Relaxed surfaces of AgCu7Ir8Re8S32 (I-42m)

Miller indices refer to the conventional cell with roughly a = 9.8 Å, c = 19.7 Å. A slab's termination, or an adsorbate's site, needn't be the most stable one. Unless it was free, the lattice is the bulk crystal's, which may come from another functional.

A (001) slab (2 Ag, 14 Cu, 16 Ir, 16 Re and 64 S atoms), relaxed in r2SCAN with the first 56 atoms held:
112
Lattice="9.8128 0 0 0 9.8128 0 0 0 32.7214" pbc="T T F"
Cu 7.353 2.46 11.554
Cu 2.46 7.353 11.554
S 6.167 1.278 12.998
S 3.459 3.459 13.042
S 8.535 3.646 12.998
S 1.278 6.167 12.998
S 6.354 6.354 13.042
S 3.646 8.535 12.998
S 1.352 1.352 13.1
S 8.461 8.461 13.1
Re 3.884 1.005 13.333
Re 1.005 3.884 13.333
Re 8.807 5.928 13.333
Re 5.928 8.807 13.333
Cu 0 0 14.318
Ag 4.906 4.906 14.318
Re 5.928 1.005 15.304
Re 8.807 3.884 15.304
Re 1.005 5.928 15.304
Re 3.884 8.807 15.304
S 8.461 1.352 15.537
S 1.352 8.461 15.537
S 3.646 1.278 15.639
S 6.354 3.459 15.594
S 1.278 3.646 15.639
S 8.535 6.167 15.639
S 3.459 6.354 15.594
S 6.167 8.535 15.639
Cu 2.46 2.46 17.083
Cu 7.353 7.353 17.083
S 6.209 1.278 17.781
S 8.535 3.604 17.781
S 1.278 6.209 17.781
S 3.604 8.535 17.781
Ir 8.582 1.231 17.921
Ir 6.156 3.657 17.943
Ir 3.657 6.156 17.943
Ir 1.231 8.582 17.921
S 1.105 1.105 18.17
S 3.808 3.808 18.185
S 6.004 6.004 18.185
S 8.708 8.708 18.17
Cu 4.906 0 19.23
Cu 0 4.906 19.23
S 8.715 1.098 20.274
S 6.011 3.802 20.29
S 3.802 6.011 20.29
S 1.098 8.715 20.274
Ir 1.249 1.249 20.517
Ir 3.676 3.676 20.539
Ir 6.137 6.137 20.539
Ir 8.564 8.564 20.517
S 3.628 1.302 20.678
S 1.302 3.628 20.678
S 8.511 6.185 20.678
S 6.185 8.511 20.678
Cu 2.451 2.451 7.631
Cu 7.362 7.362 7.631
S 6.237 1.331 8.147
S 8.482 3.576 8.147
S 1.331 6.237 8.147
S 3.576 8.482 8.147
S 1.067 1.067 8.302
Ir 8.537 1.276 8.268
Ir 6.182 3.631 8.259
S 3.841 3.841 8.28
S 5.972 5.972 8.28
Ir 3.631 6.182 8.259
Ir 1.276 8.537 8.268
S 8.746 8.746 8.302
Cu 4.906 0 9.41
Cu 0 4.906 9.41
S 8.726 1.087 10.505
S 5.985 3.828 10.495
S 3.828 5.985 10.495
S 1.087 8.726 10.505
Ir 1.225 1.225 10.717
Ir 3.666 3.666 10.697
Ir 6.147 6.147 10.697
Ir 8.588 8.588 10.717
S 3.603 1.282 10.856
S 1.282 3.603 10.856
S 8.531 6.21 10.856
S 6.21 8.531 10.856
Cu 7.366 2.447 21.359
Cu 2.447 7.366 21.359
S 6.166 1.253 22.775
S 8.559 3.647 22.775
S 1.253 6.166 22.775
S 3.647 8.559 22.775
S 1.412 1.412 22.902
S 3.544 3.544 22.94
S 6.269 6.269 22.94
S 8.401 8.401 22.902
Re 3.878 1.029 23.138
Re 1.029 3.878 23.138
Re 8.784 5.935 23.138
Re 5.935 8.784 23.138
Cu 4.906 4.906 24.206
Ag 0 0 24.459
Re 5.939 1.069 25.006
Re 8.744 3.874 25.006
Re 1.069 5.939 25.006
Re 3.874 8.744 25.006
S 6.304 3.509 25.313
S 3.509 6.304 25.313
S 3.657 1.221 25.506
S 8.269 1.543 25.546
S 1.221 3.657 25.506
S 8.592 6.156 25.506
S 1.543 8.269 25.546
S 6.156 8.592 25.506

A (100) slab (3 Ag, 21 Cu, 24 Ir, 24 Re and 96 S atoms), relaxed in r2SCAN:
168
Lattice="9.8128 0 0 0 19.6455 0 0 0 29.2257" pbc="T T F"
Cu 7.723 2.392 7.803
Cu 2.09 17.253 7.803
S 1.72 1.447 8.283
S 8.093 18.198 8.283
S 6.204 1.133 8.433
S 3.609 18.512 8.433
S 3.802 3.448 8.509
Ir 1.461 3.762 8.513
S 8.929 3.948 8.477
S 1.15 6.149 8.493
Ir 8.545 6.295 8.545
S 6.184 6.485 8.483
S 3.622 8.563 8.458
S 8.249 8.602 8.49
S 1.564 11.044 8.49
S 6.191 11.083 8.458
S 3.629 13.161 8.483
Ir 1.268 13.351 8.545
S 8.663 13.497 8.493
S 0.884 15.698 8.477
Ir 8.352 15.883 8.513
S 6.011 16.197 8.509
Re 3.945 1.11 8.917
Re 5.897 8.811 8.936
Re 3.916 10.834 8.936
Re 5.868 18.536 8.917
Ag 0 0 9.24
Cu 0 9.823 9.615
Cu 4.993 4.965 9.736
Cu 4.82 14.68 9.736
Re 5.993 0.974 10.821
S 1.155 3.908 10.753
S 8.729 5.951 10.762
Re 3.845 8.827 10.807
Re 5.968 10.819 10.807
S 1.084 13.694 10.762
S 8.658 15.738 10.753
Re 3.819 18.671 10.821
Ir 8.661 3.624 10.9
Ir 1.208 6.218 10.923
Ir 8.605 13.427 10.923
Ir 1.152 16.022 10.9
S 6.279 3.457 10.992
S 3.59 6.358 11
S 6.223 13.287 11
S 3.534 16.189 10.992
S 8.455 1.223 11.103
S 3.717 1.331 11.139
S 6.122 8.515 11.144
S 1.332 8.61 11.075
S 8.481 11.035 11.075
S 3.691 11.131 11.144
S 6.096 18.314 11.139
S 1.358 18.423 11.103
Cu 2.445 2.8 12.159
Cu 7.38 7.006 12.158
Cu 2.433 12.639 12.158
Cu 7.368 16.846 12.159
S 3.436 8.526 13.229
S 6.377 11.119 13.229
S 6.302 1.219 13.291
S 1.263 1.331 13.339
S 8.532 3.461 13.285
S 1.279 6.342 13.305
S 8.544 8.497 13.343
S 1.269 11.149 13.343
S 8.534 13.304 13.305
S 1.28 16.184 13.285
S 8.55 18.314 13.339
S 3.511 18.426 13.291
Ir 6.164 3.598 13.375
Ir 3.652 6.185 13.374
Ir 6.161 13.46 13.374
Ir 3.649 16.048 13.375
S 3.817 3.848 13.518
S 6.009 5.942 13.508
S 3.803 13.703 13.508
S 5.996 15.798 13.518
Re 8.799 0.977 13.602
Re 1.007 8.841 13.596
Re 8.806 10.805 13.596
Re 1.014 18.669 13.602
Cu 4.906 0 14.613
Cu 0 4.9 14.613
Ag 4.906 9.823 14.613
Cu 0 14.745 14.613
Re 1.014 0.977 15.623
Re 8.806 8.841 15.629
Re 1.007 10.805 15.629
Re 8.799 18.669 15.623
S 5.996 3.848 15.707
S 3.803 5.942 15.718
S 6.009 13.703 15.718
S 3.817 15.798 15.707
S 3.511 1.219 15.935
S 8.55 1.331 15.887
S 1.28 3.461 15.941
Ir 3.649 3.598 15.85
Ir 6.161 6.185 15.851
S 8.534 6.342 15.921
S 1.269 8.497 15.883
S 8.544 11.149 15.883
S 1.279 13.304 15.921
Ir 3.652 13.46 15.851
Ir 6.164 16.048 15.85
S 8.532 16.184 15.941
S 1.263 18.314 15.887
S 6.302 18.426 15.935
S 6.377 8.526 15.997
S 3.436 11.119 15.997
Cu 7.368 2.8 17.067
Cu 2.433 7.006 17.068
Cu 7.38 12.639 17.068
Cu 2.445 16.846 17.067
S 1.358 1.223 18.123
S 6.096 1.331 18.087
S 3.691 8.515 18.082
S 6.122 11.131 18.082
S 3.717 18.314 18.087
S 8.455 18.423 18.123
S 3.534 3.457 18.234
S 6.223 6.358 18.226
S 8.481 8.61 18.15
S 1.332 11.035 18.15
S 3.59 13.287 18.226
S 6.279 16.189 18.234
Ir 1.152 3.624 18.326
Ir 8.605 6.218 18.303
Ir 1.208 13.427 18.303
Ir 8.661 16.022 18.326
Re 3.819 0.974 18.404
Re 5.968 8.827 18.419
Re 3.845 10.819 18.419
Re 5.993 18.671 18.404
S 8.658 3.908 18.473
S 1.084 5.951 18.464
S 8.729 13.694 18.464
S 1.155 15.738 18.473
Cu 4.82 4.965 19.49
Cu 4.993 14.68 19.49
Cu 0 9.823 19.611
Ag 0 0 19.985
Re 5.868 1.11 20.308
Re 3.916 8.811 20.29
Re 5.897 10.834 20.29
Re 3.945 18.536 20.308
S 6.011 3.448 20.716
Ir 8.352 3.762 20.712
S 0.884 3.948 20.749
S 8.663 6.149 20.733
Ir 1.268 6.295 20.68
S 3.629 6.485 20.742
S 1.564 8.602 20.735
S 8.249 11.044 20.735
S 6.184 13.161 20.742
Ir 8.545 13.351 20.68
S 1.15 13.497 20.733
S 8.929 15.698 20.749
Ir 1.461 15.883 20.712
S 3.802 16.197 20.716
S 3.609 1.133 20.792
S 6.191 8.563 20.768
S 3.622 11.083 20.768
S 6.204 18.512 20.792
S 8.093 1.447 20.942
S 1.72 18.198 20.942
Cu 2.09 2.392 21.422
Cu 7.723 17.253 21.422

A (101) slab (2 Ag, 14 Cu, 16 Ir, 16 Re and 64 S atoms), relaxed in r2SCAN with the first 56 atoms held:
112
Lattice="9.8128 0 0 -4.9064 10.9799 0 0 0 31.6365" pbc="T T F"
S 3.459 6.1 11.538
S 1.302 0.334 11.705
Ir 3.676 0.481 11.725
S 6.011 0.759 11.723
S -1.278 5.977 11.686
Re 1.005 6.17 12.049
Cu 2.46 10.161 12.45
S 3.808 2.645 12.658
S -3.459 8.383 12.678
Ir 6.156 2.794 12.901
Re -1.005 7.933 12.929
S 1.278 8.339 12.866
S -1.278 2.915 13.021
Ag 4.906 6.595 13.403
S -1.278 10.275 13.786
S 1.278 4.851 13.941
Re -1.005 5.257 13.877
Ir -3.657 10.396 13.905
S 6.354 4.807 14.128
S 3.808 10.545 14.149
Cu 2.46 3.029 14.357
Re 1.005 7.02 14.758
S 1.105 1.451 15.083
Ir 8.582 1.73 15.082
S 6.209 1.876 15.102
S -1.278 7.213 15.121
S 3.459 7.09 15.269
Cu 4.906 0.009 15.598
S -1.352 3.916 16.039
S 3.646 3.793 16.059
S 1.278 9.111 16.116
Ir 3.657 9.279 16.14
S -3.808 9.564 16.113
Re 5.928 3.971 16.453
Cu -2.46 7.975 16.827
S 8.708 0.464 17.06
S 1.352 6.097 17.128
S 6.167 6.155 17.239
Ir 1.231 0.63 17.284
Re 3.884 5.733 17.333
S 3.604 0.733 17.389
Cu 0 4.403 17.793
S 3.604 8.072 18.196
S 6.167 2.651 18.346
Re 3.884 3.072 18.252
Ir 1.231 8.175 18.302
S 1.352 2.708 18.457
S -1.105 8.342 18.525
Cu 7.353 0.83 18.758
Re 5.928 4.835 19.132
Ir -1.249 10.506 19.445
S -1.352 4.889 19.546
S 3.646 5.013 19.526
S 1.098 10.221 19.472
S -3.628 10.674 19.469
Cu 4.906 8.796 19.987
S -2.945 7.908 6.034
S 1.001 3.108 7.235
S 3.481 8.274 7.325
S 6.577 2.826 7.538
Re 5.708 8.387 7.731
S -0.991 5.603 7.843
Ir -1.169 3.385 7.983
Cu 2.139 1.59 8.3
S 1.554 10.581 8.333
S -3.693 10.522 8.416
Ir 1.112 5.036 8.543
S 3.502 5.143 8.589
Re 3.819 10.125 8.739
Cu 0.299 9.053 9.306
S 8.577 1.485 9.464
Ir 6.214 1.614 9.493
S 6.112 7.005 9.49
Re 3.802 7.442 9.514
Cu 7.437 5.103 9.638
S 3.817 1.739 9.702
S 1.331 7.106 9.714
Re -3.867 9.198 10.379
S 6.009 3.67 10.697
Ir 3.622 3.92 10.661
S 1.282 4.095 10.666
S -1.346 9.282 10.76
S 3.684 9.357 10.84
Cu 0.02 2.192 11.254
S 8.552 1.683 20.333
S 3.497 1.726 20.377
S 6.197 6.902 20.543
Ir -1.27 7.08 20.509
S 1.104 7.346 20.516
Re 1.02 1.804 20.727
Cu 2.493 5.785 21.285
S 1.214 3.999 21.542
S 6.245 3.951 21.495
S -1.078 9.261 21.486
Re -1.067 3.576 21.639
S 3.646 9.73 21.551
Ir 1.349 9.38 21.753
Re 8.75 0.935 22.434
S -1.412 5.848 22.559
S 1.22 0.444 22.684
Ag 4.649 2.218 22.704
Ir 5.986 6.008 22.66
S 6.503 0.482 22.901
Cu -2.752 9.39 22.891
S 3.736 5.983 23.095
Ir 3.576 8.29 23.214
Re 0.992 2.608 23.298
Cu 0.194 6.819 23.562
S -1.215 2.794 23.906
S 5.749 7.985 23.919
S 1.47 8.443 24.008
S 2.795 2.947 24.448

A (110) slab (2 Ag, 14 Cu, 16 Ir, 16 Re and 64 S atoms), relaxed in r2SCAN with the first 53 atoms held:
112
Lattice="12.0263 0 0 -4.0196 11.3347 0 0 0 26.8446" pbc="T T F"
S 11.031 0.703 10.734
Ir 9.084 2.079 10.906
Ir 1.043 7.758 10.879
S 4.82 0.822 11.001
S 0.931 3.606 10.971
S 8.843 6.517 11.001
S 4.92 9.253 10.971
S 7.162 3.436 11.093
S -0.874 9.113 11.083
Cu 0 0 12.646
S 2.098 0.858 12.646
S 7.979 0.946 12.646
Ir 5.944 2.133 12.646
S 3.864 3.259 12.646
S 9.782 3.498 12.646
Cu -0.251 4.436 12.646
Ir 7.983 5.019 12.646
Ag 4.003 5.667 12.646
S -0.051 6.63 12.646
S 6.227 6.603 12.646
Ir -2.081 7.835 12.646
S 7.899 9.07 12.646
S 1.741 9.167 12.646
Cu 3.742 10.088 12.646
Ir -0.073 10.677 12.646
S 7.162 3.436 14.199
S -0.874 9.113 14.208
S 4.82 0.822 14.291
S 0.931 3.606 14.32
S 8.843 6.517 14.291
S 4.92 9.253 14.32
Ir 9.084 2.079 14.386
Ir 1.043 7.758 14.412
S 11.031 0.703 14.558
Re 2.8 2.256 14.682
S 2.961 6.404 14.693
Re 6.816 7.942 14.682
Cu 6.013 0 16.115
S 2.044 0.606 16.128
S 8.249 0.655 16.098
Re 0.37 2.231 16.103
S 10.147 3.341 16.098
S 4.116 3.538 16.103
Cu 6.261 4.072 16.106
Re 2.024 4.573 16.127
Cu -2.01 5.667 16.115
S 0.226 6.322 16.132
S 6.048 6.273 16.103
Re 4.373 7.899 16.127
S 2.124 9.009 16.132
S 8.119 9.205 16.128
Cu -1.762 9.74 16.125
Re 6.027 10.24 16.103
S 3.886 1.49 6.241
S 7.902 7.174 6.241
S 7.244 3.378 7.141
S -0.781 9.047 7.118
S 0.983 3.531 7.325
S 5.007 9.228 7.325
Ir 8.995 2.141 7.638
S 2.962 6.403 7.637
Ir 0.974 7.807 7.603
S 10.987 0.734 7.688
Re 2.797 2.258 7.871
Re 6.813 7.944 7.871
Cu -1.654 9.664 9.036
Cu 6.358 4.004 9.055
S 0.249 6.322 9.143
S 2.132 8.987 9.143
S 2.052 0.577 9.184
S 8.283 0.648 9.178
Re 0.36 2.211 9.196
S 10.164 3.311 9.178
S 4.133 3.522 9.191
Re 2.032 4.582 9.17
S 6.069 6.262 9.191
Re 4.367 7.888 9.17
S 8.149 9.208 9.184
Re 6.043 10.257 9.196
Cu -1.848 5.552 9.495
Cu 2.156 11.22 9.495
S 2.972 6.396 10.607
Re 2.783 2.257 10.651
Re 6.81 7.958 10.651
Re 2.808 2.279 17.506
Re 6.798 7.926 17.506
S 10.99 0.732 17.577
S 2.969 6.398 17.649
S 4.827 0.863 17.811
S 8.807 6.496 17.811
Ir 9.078 2.083 17.883
S 0.926 3.58 17.944
Ir 1.052 7.752 17.928
S 4.942 9.266 17.944
S 7.21 3.402 18.065
S -0.829 9.081 18.114
Cu 4.315 5.447 19.076
Ir 5.935 2.029 19.336
Cu -0.42 4.549 19.299
Ir 8.078 5.063 19.336
Ir -2.116 7.649 19.342
Cu 3.579 10.21 19.299
Ir 0.09 10.773 19.342
S 4.03 3.337 19.412
S 6.208 6.421 19.412
S 2.352 0.919 19.511
S 7.927 8.811 19.511
Ag -3.784 11.169 19.485
S 7.958 0.958 19.652
S 9.763 3.514 19.652
S -0.075 6.628 19.681
S 1.734 9.19 19.681
